Relaxed structures from a DFT study of interstitial Cu at the Σ5 (001) twist grain boundary in diamond-cubic Si

They can include metastable forms and reference structures, such as a clean host or a free molecule. Learned potentials proposed many of the starting structures, and made any amorphous part.

A periodic cell (CuSi252, charge +1), relaxed in r2SCAN:
253
Lattice="8.6081 8.6081 0 -8.6081 8.6081 0 1.5371 -4.3035 33.903" pbc="T T T"
Si 1.176 3.47 0.185
Si 1.175 12.078 0.185
Si -6.285 10.115 0.426
Si 2.323 10.115 0.426
Si -2.615 10.665 0.694
Si 5.993 10.666 0.694
Si -1.747 5.912 0.917
Si -1.748 14.52 0.917
Si -3.581 7.346 1.313
Si 5.027 7.346 1.313
Si -7.887 8.65 1.31
Si 0.721 8.65 1.311
Si -5.414 5.91 1.704
Si 3.194 5.911 1.704
Si -4.547 10.663 1.927
Si 4.061 10.663 1.927
Si -0.876 1.512 2.195
Si -0.877 10.12 2.195
Si 0.276 3.472 2.435
Si 0.276 12.08 2.435
Si -6.906 7.245 2.929
Si 1.702 7.245 2.929
Si 3.644 4.021 3.063
Si -1.283 5.145 3.052
Si -3.689 8.862 3.145
Si 4.918 8.862 3.145
Si 3.644 12.629 3.063
Si -1.283 13.753 3.053
Si 1.812 3.208 4.257
Si -1.838 9.702 4.288
Si 6.771 9.702 4.287
Si 1.811 11.816 4.258
Si -3.199 4.675 4.365
Si 5.409 4.675 4.365
Si 0.092 6.412 4.386
Si 0.093 15.019 4.387
Si -5.346 8.07 4.464
Si 3.262 8.07 4.465
Si -6.091 9.949 5.64
Si 2.517 9.948 5.642
Si -2.507 2.898 5.694
Si -4.244 6.375 5.692
Si 4.364 6.375 5.693
Si -0.823 8.131 5.686
Si 7.786 8.131 5.685
Si -2.507 11.507 5.695
Si 0.928 4.731 5.781
Si 0.929 13.339 5.782
Si -2.555 7.287 7.041
Si 6.054 7.287 7.041
Si -4.298 10.719 7.02
Si 4.311 10.719 7.02
Si 0.87 0.443 7.062
Si -0.813 3.797 7.075
Si -5.933 5.536 7.098
Si 2.674 5.536 7.098
Si 0.869 9.049 7.063
Si -0.813 12.405 7.077
Si 3.486 3.811 8.436
Si -1.7 5.554 8.383
Si 6.909 5.555 8.384
Si -6.809 7.303 8.388
Si 1.798 7.301 8.39
Si -3.426 8.999 8.398
Si 5.184 8.999 8.399
Si 3.488 12.419 8.436
Si 0.022 2.111 8.486
Si 0.021 10.718 8.488
Si 0.05 6.416 9.709
Si 0.053 15.03 9.708
Si -1.725 1.229 9.807
Si 1.771 2.974 9.814
Si -3.413 4.716 9.763
Si 5.194 4.718 9.761
Si -5.11 8.138 9.798
Si 3.499 8.137 9.797
Si -1.727 9.834 9.808
Si 1.773 11.581 9.812
Si -2.6 2.992 11.102
Si 0.883 4.731 11.123
Si -0.797 8.085 11.132
Si 7.814 8.091 11.133
Si -2.604 11.601 11.099
Si 0.887 13.342 11.116
Si 2.626 1.24 11.156
Si -4.238 6.417 11.177
Si 4.37 6.417 11.178
Si 2.63 9.849 11.154
Si -0.853 3.792 12.422
Si -0.854 12.409 12.407
Si 0.895 0.4 12.516
Si -6.028 5.627 12.502
Si 2.575 5.633 12.503
Si 0.897 9.003 12.506
Si -4.295 10.764 12.506
Si 4.318 10.76 12.505
Si -2.443 7.185 12.556
Si 6.164 7.196 12.553
Si -3.19 9.068 13.729
Si 5.416 9.068 13.74
Si -0.02 2.113 13.825
Si 3.26 3.853 13.833
Si -0.011 10.729 13.796
Si 3.275 12.46 13.832
Si -1.738 5.318 13.943
Si 6.879 5.33 13.93
Si -6.707 7.427 13.912
Si 1.909 7.438 13.914
Si -4.839 8.247 15.042
Si -3.566 4.495 15.138
Si 5.026 4.548 15.11
Si 3.758 8.283 15.062
Si 1.363 11.984 15.144
Si 1.35 3.384 15.164
Si -1.632 1.275 15.283
Si -1.623 9.902 15.252
Si -0.217 5.061 15.78
Si -0.195 13.657 15.752
Si 0.945 -1.592 16.012
Si 0.948 7.012 16.007
Si -3.983 6.46 16.272
Si 4.609 6.482 16.284
Si 5.471 2.641 16.447
Si -3.116 2.617 16.511
Si 3.618 1.192 16.836
Si -0.663 -0.139 16.906
Si -0.64 8.512 16.885
Si 3.658 9.79 16.901
Si 1.798 2.624 17.311
Si 1.832 11.235 17.286
Si -5.914 6.461 17.499
Si 2.678 6.472 17.517
Si 6.349 6.99 17.794
Si -2.274 7.055 17.782
Si 7.521 5.027 17.998
Si -1.107 5.088 18.042
Cu -3.096 9.537 18.358
Si 0.307 1.275 18.524
Si 0.35 9.896 18.518
Si -2.668 3.403 18.647
Si 5.906 3.394 18.637
Si 2.254 4.514 18.662
Si 3.542 8.273 18.732
Si 2.267 13.115 18.661
Si -5.111 8.247 18.775
Si 0.42 13.912 19.841
Si 0.425 5.325 19.866
Si -3.232 7.4 19.915
Si 5.385 7.428 19.883
Si -1.297 2.125 19.979
Si -4.589 3.837 19.968
Si 4.002 3.853 19.981
Si -1.287 10.698 19.967
Si 1.858 0.472 20.079
Si 1.895 9.06 20.064
Si 1.118 -1.43 21.232
Si 1.137 7.188 21.239
Si 2.975 2.149 21.318
Si -3.907 5.592 21.323
Si 4.709 5.632 21.299
Si -2.214 8.994 21.301
Si 6.385 9.015 21.277
Si 2.977 10.753 21.308
Si -0.448 3.789 21.385
Si -0.469 12.4 21.379
Si -0.529 -0.512 22.64
Si -5.703 6.412 22.622
Si 2.917 6.414 22.626
Si 4.668 1.241 22.668
Si 1.288 2.99 22.727
Si -2.193 4.707 22.679
Si 6.399 4.718 22.67
Si -0.51 8.084 22.655
Si 4.668 9.849 22.666
Si 1.28 11.59 22.709
Si 0.384 1.219 23.998
Si -3.083 2.975 24.02
Si 5.525 2.981 24.017
Si 7.246 6.417 24.044
Si -4.829 8.126 24.005
Si 3.782 8.13 24.008
Si 0.385 9.829 24.002
Si -6.502 4.71 24.052
Si 2.117 4.717 24.061
Si -1.361 6.41 24.052
Si 2.082 0.386 25.396
Si -1.343 2.103 25.36
Si -4.785 3.831 25.411
Si 3.828 3.833 25.417
Si 0.373 5.56 25.39
Si 8.976 5.562 25.385
Si -3.103 7.267 25.369
Si 5.506 7.268 25.369
Si 2.084 8.995 25.398
Si -1.345 10.714 25.358
Si 1.225 -1.343 26.743
Si -2.232 0.383 26.715
Si -0.486 3.831 26.735
Si 8.12 3.833 26.733
Si 1.225 7.266 26.746
Si -2.234 8.993 26.714
Si 2.939 2.112 26.773
Si -3.913 5.557 26.758
Si 4.699 5.559 26.761
Si 2.939 10.721 26.773
Si -0.519 -0.498 28.072
Si 4.678 1.237 28.114
Si 1.212 2.998 28.132
Si -2.186 4.698 28.121
Si 6.424 4.699 28.124
Si -5.65 6.412 28.083
Si 2.959 6.413 28.083
Si -0.521 8.112 28.072
Si 4.679 9.845 28.113
Si 1.211 11.607 28.131
Si 0.306 1.231 29.409
Si 0.305 9.84 29.408
Si 3.798 -0.498 29.46
Si -3.072 2.976 29.461
Si 5.536 2.976 29.461
Si -6.489 4.735 29.484
Si 2.12 4.735 29.484
Si -1.32 6.414 29.506
Si 7.29 6.414 29.508
Si 3.799 8.111 29.461
Si 2.048 0.43 30.741
Si 2.047 9.038 30.74
Si -1.381 2.072 30.817
Si 7.227 2.072 30.818
Si -4.791 3.816 30.841
Si 3.817 3.817 30.842
Si -3.114 7.202 30.831
Si 5.495 7.202 30.832
Si 0.468 -2.966 30.892
Si 0.467 5.643 30.89
Si 2.889 2.105 32.14
Si -0.285 3.764 32.058
Si 8.323 3.763 32.059
Si 2.889 10.713 32.14
Si -2.42 0.374 32.155
Si -3.783 5.395 32.236
Si 4.825 5.395 32.237
Si -2.42 8.981 32.155
Si 1.175 -1.096 32.269
Si 1.174 7.512 32.268
Si -1.934 4.557 33.383
Si 6.674 4.558 33.384
Si -0.659 -0.28 33.461
Si 4.269 0.839 33.469
Si -0.659 8.327 33.461
Si 4.269 9.447 33.469
Si 1.279 2.943 33.593
Si 1.279 11.551 33.593

A periodic cell (CuSi252, charge +1), relaxed in r2SCAN:
253
Lattice="8.6081 8.6081 0 -8.6081 8.6081 0 1.5371 -4.3035 33.903" pbc="T T T"
Si 1.158 3.503 0.176
Si 1.158 12.111 0.176
Si -6.303 10.148 0.418
Si 2.305 10.149 0.418
Si -2.634 10.7 0.687
Si 5.974 10.7 0.688
Si -1.765 5.946 0.909
Si -1.766 14.554 0.91
Si -3.6 7.379 1.304
Si 5.008 7.38 1.306
Si -7.905 8.683 1.303
Si 0.703 8.684 1.303
Si -5.432 5.943 1.696
Si 3.175 5.943 1.696
Si -4.567 10.695 1.92
Si 4.042 10.696 1.921
Si -0.895 1.546 2.187
Si -0.895 10.154 2.187
Si 0.258 3.506 2.426
Si 0.257 12.114 2.426
Si -6.925 7.277 2.921
Si 1.683 7.277 2.921
Si -1.302 5.178 3.045
Si -1.302 13.786 3.045
Si 3.624 4.053 3.055
Si -3.709 8.894 3.137
Si 4.899 8.894 3.139
Si 3.626 12.662 3.057
Si 1.792 3.24 4.249
Si 1.792 11.848 4.249
Si -1.857 9.732 4.279
Si 6.752 9.735 4.279
Si -3.217 4.707 4.359
Si 5.39 4.706 4.357
Si 0.073 6.444 4.38
Si 0.074 15.051 4.379
Si -5.364 8.101 4.457
Si 3.242 8.101 4.457
Si -6.111 9.98 5.632
Si 2.494 9.981 5.631
Si -2.526 2.929 5.689
Si -4.263 6.406 5.686
Si 4.343 6.405 5.684
Si -0.844 8.162 5.68
Si 7.766 8.163 5.676
Si -2.527 11.535 5.685
Si 0.908 4.762 5.774
Si 0.909 13.37 5.775
Si -2.574 7.316 7.036
Si 6.032 7.32 7.029
Si -4.319 10.748 7.012
Si 4.285 10.751 7.01
Si 0.851 0.472 7.053
Si -0.831 3.828 7.069
Si -5.951 5.565 7.092
Si 2.653 5.566 7.091
Si 0.849 9.081 7.056
Si -0.833 12.431 7.065
Si 3.464 3.839 8.428
Si -1.718 5.583 8.379
Si 6.886 5.583 8.365
Si -6.83 7.332 8.381
Si 1.778 7.331 8.383
Si -3.446 9.03 8.393
Si 5.15 9.027 8.385
Si 3.467 12.448 8.432
Si 0.002 2.137 8.479
Si 0.004 10.751 8.482
Si 5.168 4.759 9.746
Si 0.032 6.45 9.703
Si 0.031 15.045 9.692
Si -1.761 1.267 9.786
Si 1.749 3.004 9.811
Si -3.429 4.743 9.758
Si -5.123 8.152 9.793
Si 3.472 8.169 9.796
Si -1.742 9.858 9.801
Si 1.754 11.614 9.813
Si 2.604 1.26 11.144
Si -2.625 3.018 11.102
Si 0.861 4.758 11.116
Si -0.808 8.116 11.134
Si 7.727 8.092 11.085
Si -2.591 11.655 11.068
Si 0.868 13.374 11.12
Si -4.247 6.442 11.175
Si 4.34 6.445 11.175
Si 2.607 9.88 11.156
Si -0.873 3.829 12.414
Si -0.865 12.438 12.423
Si 0.803 0.383 12.464
Si -6.04 5.665 12.497
Si 2.547 5.653 12.498
Si 0.881 9.033 12.516
Si -4.248 10.769 12.481
Si 4.292 10.794 12.509
Si -2.45 7.204 12.551
Si 6.124 7.214 12.565
Si -3.174 9.078 13.743
Si 5.393 9.1 13.74
Cu 2.38 1.619 13.813
Si -0.075 2.137 13.818
Si -0.033 10.753 13.817
Si 3.244 12.495 13.836
Si 3.27 3.91 13.862
Si -1.765 5.343 13.944
Si 6.854 5.353 13.943
Si -6.748 7.466 13.911
Si 1.893 7.458 13.918
Si -3.603 4.547 15.139
Si 3.743 8.301 15.064
Si -4.88 8.353 15.059
Si 1.331 3.427 15.194
Si 5.042 4.532 15.161
Si 1.333 12.026 15.155
Si -1.664 1.304 15.296
Si -1.634 9.92 15.286
Si -0.255 5.101 15.779
Si -0.224 13.701 15.771
Si 0.921 -1.549 16.021
Si 0.935 7.042 16.012
Si -4.036 6.513 16.28
Si 4.602 6.503 16.286
Si 5.482 2.644 16.516
Si -3.152 2.66 16.509
Si -0.676 -0.087 16.916
Si 3.635 1.236 16.926
Si -0.659 8.514 16.902
Si 3.629 9.82 16.894
Si 1.794 2.659 17.328
Si 1.795 11.256 17.29
Si -5.958 6.509 17.523
Si 2.669 6.501 17.517
Si -2.282 7.064 17.775
Si 6.332 7.051 17.795
Si -1.142 5.092 18.034
Si 7.488 5.094 18.028
Si 0.303 1.314 18.538
Si 0.308 9.923 18.525
Si -2.69 3.414 18.651
Si 5.928 3.423 18.651
Si 2.239 4.552 18.673
Si -5.089 8.303 18.74
Si 3.52 8.309 18.731
Si 2.245 13.143 18.653
Si 0.399 5.364 19.856
Si -3.237 7.466 19.881
Si 5.365 7.471 19.884
Si 0.414 13.961 19.851
Si -1.309 2.153 19.986
Si -4.606 3.883 19.967
Si 4.005 3.886 19.968
Si -1.304 10.759 19.98
Si 1.872 0.495 20.067
Si 1.872 9.103 20.059
Si 1.117 -1.387 21.232
Si 1.114 7.229 21.233
Si 2.966 2.187 21.306
Si -3.911 5.662 21.29
Si 4.698 5.665 21.292
Si -2.233 9.049 21.278
Si 6.372 9.049 21.282
Si 2.964 10.793 21.304
Si -0.467 3.83 21.381
Si -0.463 12.435 21.379
Si -0.537 -0.478 22.637
Si -5.704 6.45 22.615
Si 2.901 6.45 22.615
Si -0.539 8.132 22.64
Si 4.656 1.279 22.661
Si 1.276 3.028 22.713
Si -2.217 4.755 22.664
Si 6.394 4.755 22.661
Si 4.654 9.889 22.662
Si 1.277 11.634 22.714
Si 0.37 1.26 23.99
Si -3.098 3.02 24.01
Si 5.512 3.02 24.008
Si -1.377 6.453 24.04
Si 7.233 6.452 24.039
Si -4.842 8.166 23.999
Si 3.765 8.166 23.999
Si 0.37 9.868 23.992
Si -6.505 4.753 24.05
Si 2.102 4.754 24.05
Si -1.358 2.144 25.349
Si 2.068 0.425 25.389
Si -4.794 3.871 25.41
Si 3.814 3.871 25.407
Si 0.356 5.599 25.378
Si 8.965 5.599 25.378
Si -3.117 7.306 25.362
Si 5.492 7.305 25.36
Si 2.067 9.032 25.39
Si -1.358 10.753 25.35
Si 1.21 -1.305 26.736
Si -2.248 0.423 26.705
Si -0.501 3.87 26.725
Si 8.107 3.871 26.725
Si 1.209 7.303 26.737
Si -2.248 9.031 26.706
Si 2.925 2.15 26.764
Si -3.925 5.597 26.754
Si 4.683 5.596 26.753
Si 2.924 10.758 26.765
Si -0.536 -0.46 28.064
Si 4.663 1.274 28.105
Si 1.196 3.035 28.123
Si -2.2 4.735 28.115
Si 6.408 4.736 28.115
Si 2.943 6.45 28.075
Si -5.666 6.45 28.075
Si -0.536 8.148 28.064
Si 4.663 9.882 28.105
Si 1.196 11.643 28.123
Si 0.289 1.268 29.399
Si 0.289 9.876 29.4
Si 3.782 -0.46 29.453
Si -3.088 3.013 29.453
Si 5.52 3.013 29.453
Si -6.505 4.772 29.476
Si 2.104 4.772 29.476
Si -1.336 6.451 29.499
Si 7.273 6.452 29.499
Si 3.782 8.147 29.453
Si 2.03 0.466 30.733
Si 2.031 9.074 30.733
Si -1.398 2.108 30.809
Si 7.21 2.108 30.81
Si -4.808 3.852 30.833
Si 3.8 3.852 30.833
Si -3.13 7.238 30.824
Si 5.478 7.238 30.824
Si 0.451 -2.93 30.883
Si 0.451 5.678 30.883
Si -2.437 0.409 32.147
Si 2.872 2.141 32.132
Si -0.303 3.799 32.051
Si 8.305 3.799 32.051
Si -2.437 9.017 32.147
Si 2.872 10.749 32.132
Si -3.8 5.43 32.228
Si 4.808 5.431 32.229
Si 1.157 -1.061 32.26
Si 1.157 7.547 32.26
Si -1.952 4.592 33.376
Si 6.655 4.592 33.376
Si -0.677 -0.247 33.454
Si 4.252 0.873 33.461
Si -0.677 8.361 33.454
Si 4.252 9.481 33.462
Si 1.261 2.977 33.586
Si 1.261 11.585 33.586

A periodic cell (CuSi252, charge +1), relaxed in r2SCAN:
253
Lattice="8.6081 8.6081 0 -8.6081 8.6081 0 1.5371 -4.3035 33.903" pbc="T T T"
Si 1.134 3.444 0.173
Si 1.134 12.053 0.173
Si -6.326 10.09 0.415
Si 2.282 10.09 0.414
Si -2.657 10.641 0.683
Si 5.951 10.641 0.683
Si -1.789 5.888 0.905
Si -1.789 14.496 0.906
Si -3.623 7.322 1.302
Si 4.985 7.322 1.302
Si -7.929 8.625 1.3
Si 0.68 8.625 1.298
Si -5.456 5.887 1.691
Si 3.152 5.886 1.693
Si -4.589 10.639 1.917
Si 4.019 10.639 1.916
Si -0.919 1.488 2.183
Si -0.917 10.095 2.182
Si 0.234 3.448 2.423
Si 0.234 12.056 2.422
Si -6.948 7.22 2.918
Si 1.66 7.221 2.917
Si -1.325 5.12 3.04
Si -1.324 13.728 3.041
Si 3.602 3.997 3.053
Si -3.733 8.837 3.135
Si 4.876 8.838 3.133
Si 3.602 12.606 3.05
Si 1.768 3.182 4.246
Si 1.77 11.794 4.244
Si -1.879 9.677 4.273
Si 6.728 9.678 4.275
Si -3.242 4.652 4.353
Si 5.367 4.651 4.354
Si 0.049 6.387 4.375
Si 0.05 14.994 4.376
Si -5.389 8.045 4.454
Si 3.22 8.046 4.453
Si -6.135 9.924 5.63
Si 2.474 9.927 5.626
Si -2.551 2.874 5.682
Si -4.287 6.35 5.681
Si 4.322 6.353 5.68
Si -0.867 8.106 5.674
Si 7.742 8.106 5.673
Si -2.546 11.48 5.68
Si 0.884 4.706 5.769
Si 0.886 13.313 5.772
Si -2.599 7.264 7.031
Si 6.012 7.263 7.032
Si 0.826 9.03 7.046
Si -4.336 10.691 7.003
Si 4.266 10.696 7.007
Si 0.824 0.417 7.052
Si -0.858 3.773 7.063
Si -5.977 5.512 7.088
Si 2.632 5.509 7.081
Si -0.856 12.379 7.066
Si 3.455 3.786 8.415
Si -1.745 5.529 8.371
Si 6.865 5.528 8.373
Si -6.857 7.276 8.379
Si 1.757 7.281 8.365
Si -3.472 8.973 8.391
Si 5.14 8.978 8.387
Si 3.441 12.392 8.426
Si -0.025 2.087 8.476
Si -0.028 10.689 8.479
Si 0.007 6.409 9.685
Si 0.006 14.998 9.7
Si -1.768 1.201 9.803
Si 1.745 2.936 9.784
Si -3.467 4.707 9.752
Si 5.154 4.689 9.753
Si -5.161 8.115 9.789
Si 3.46 8.1 9.779
Si -1.776 9.807 9.804
Si 1.721 11.564 9.802
Si -2.639 2.984 11.081
Si 0.92 4.738 11.058
Si -0.849 8.054 11.131
Si 7.767 8.061 11.125
Si 2.546 9.796 11.119
Si -2.651 11.573 11.096
Si 0.83 13.312 11.12
Si 2.582 1.217 11.153
Si -4.302 6.393 11.171
Si 4.337 6.393 11.169
Si -0.808 3.83 12.351
Si -0.91 12.38 12.416
Si 0.843 0.368 12.501
Si 4.269 2.126 12.504
Si -6.091 5.613 12.502
Si 2.558 5.612 12.509
Si -2.512 7.158 12.543
Si 6.128 7.163 12.548
Si 0.835 8.975 12.517
Si 4.197 10.751 12.483
Cu -2.47 2.84 13.684
Si -3.241 9.036 13.734
Si -0.048 2.091 13.815
Si 3.218 3.82 13.836
Si 5.355 9.019 13.751
Si -0.084 10.695 13.812
Si -1.767 5.3 13.94
Si 6.812 5.294 13.943
Si -6.755 7.412 13.915
Si 1.853 7.405 13.912
Si 3.166 12.445 13.853
Si 4.98 4.481 15.139
Si -4.898 8.248 15.051
Si 3.688 8.258 15.072
Si 1.301 3.366 15.162
Si -3.663 4.452 15.175
Si 1.267 11.957 15.169
Si -1.672 1.205 15.323
Si -1.687 9.859 15.275
Si -0.266 5.022 15.789
Si -0.281 13.635 15.78
Si 0.91 -1.644 16.006
Si 0.892 6.984 16.006
Si -4.012 6.462 16.276
Si 4.565 6.451 16.273
Si -3.182 2.56 16.546
Si 5.435 2.593 16.502
Si -0.665 -0.185 16.939
Si 3.606 1.15 16.89
Si -0.696 8.463 16.897
Si 3.582 9.755 16.912
Si 1.77 2.581 17.291
Si 1.755 11.198 17.3
Si -5.956 6.422 17.502
Si 2.632 6.434 17.508
Si -2.286 6.995 17.794
Si 6.293 6.99 17.791
Si -1.157 5.025 18.039
Si 7.445 5.03 18.032
Si 0.286 1.256 18.535
Si 0.274 9.858 18.528
Si 5.891 3.352 18.644
Si -2.712 3.357 18.669
Si 2.217 4.471 18.65
Si -5.111 8.236 18.718
Si 3.478 8.233 18.737
Si 2.216 13.081 18.656
Si 0.382 13.901 19.847
Si 0.388 5.286 19.852
Si -3.268 7.406 19.88
Si 5.333 7.407 19.883
Si -1.331 2.084 19.988
Si -4.638 3.817 19.972
Si 3.976 3.818 19.961
Si -1.337 10.696 19.977
Si 1.853 0.421 20.056
Si 1.836 9.036 20.064
Si 1.089 -1.45 21.228
Si 1.087 7.156 21.231
Si 2.942 2.117 21.298
Si -3.938 5.599 21.289
Si 4.669 5.596 21.287
Si -2.261 8.984 21.277
Si 6.345 8.982 21.281
Si 2.935 10.724 21.306
Si -0.488 3.762 21.382
Si -0.49 12.371 21.374
Si -0.563 -0.543 22.636
Si -5.732 6.386 22.613
Si 2.876 6.384 22.613
Si -0.566 8.064 22.636
Si 4.63 1.215 22.659
Si 1.254 2.957 22.711
Si -2.241 4.69 22.659
Si 6.367 4.69 22.657
Si 4.627 9.823 22.662
Si 1.248 11.569 22.712
Si 0.345 1.193 23.989
Si -3.123 2.956 24.007
Si 5.487 2.956 24.005
Si -6.532 4.688 24.048
Si 2.078 4.686 24.047
Si -1.403 6.387 24.038
Si 7.206 6.386 24.036
Si -4.868 8.102 23.997
Si 3.74 8.1 23.998
Si 0.343 9.802 23.988
Si -1.384 2.08 25.346
Si -1.384 10.688 25.347
Si 2.042 0.36 25.387
Si -4.82 3.807 25.406
Si 3.79 3.807 25.406
Si 0.332 5.534 25.374
Si 8.939 5.535 25.375
Si -3.143 7.241 25.359
Si 5.467 7.241 25.358
Si 2.042 8.968 25.386
Si 1.185 -1.369 26.734
Si -2.273 0.359 26.702
Si -0.526 3.807 26.722
Si 8.082 3.806 26.722
Si 1.185 7.238 26.733
Si -2.273 8.967 26.703
Si 2.9 2.086 26.762
Si -3.951 5.533 26.751
Si 4.659 5.533 26.751
Si 2.899 10.694 26.762
Si -0.56 -0.522 28.061
Si 4.639 1.211 28.102
Si 1.172 2.973 28.12
Si -2.224 4.673 28.112
Si 6.384 4.673 28.112
Si -5.69 6.387 28.073
Si 2.918 6.387 28.072
Si -0.56 8.085 28.06
Si 4.639 9.819 28.102
Si 1.171 11.58 28.12
Si 3.758 -0.523 29.45
Si 0.265 1.206 29.397
Si -3.113 2.951 29.449
Si 5.496 2.951 29.45
Si 3.758 8.085 29.449
Si 0.265 9.813 29.396
Si -6.529 4.709 29.473
Si 2.08 4.71 29.473
Si -1.36 6.389 29.496
Si 7.248 6.389 29.496
Si 2.007 0.405 30.73
Si 2.007 9.013 30.729
Si -1.422 2.047 30.806
Si 7.186 2.047 30.806
Si -4.832 3.791 30.83
Si 3.777 3.791 30.83
Si -3.154 7.177 30.821
Si 5.454 7.177 30.82
Si 0.427 5.617 30.88
Si 9.035 5.617 30.88
Si -0.327 3.739 32.047
Si 8.282 3.738 32.047
Si -2.461 0.349 32.143
Si 2.849 2.08 32.128
Si -2.461 8.957 32.144
Si 2.848 10.688 32.128
Si -3.824 5.37 32.225
Si 4.784 5.37 32.225
Si 1.133 -1.121 32.257
Si 1.133 7.487 32.257
Si -0.7 -0.305 33.45
Si -1.976 4.533 33.373
Si 6.632 4.533 33.372
Si 4.228 0.814 33.458
Si -0.7 8.303 33.45
Si 4.228 9.422 33.458
Si 1.238 2.918 33.581
Si 1.238 11.526 33.582
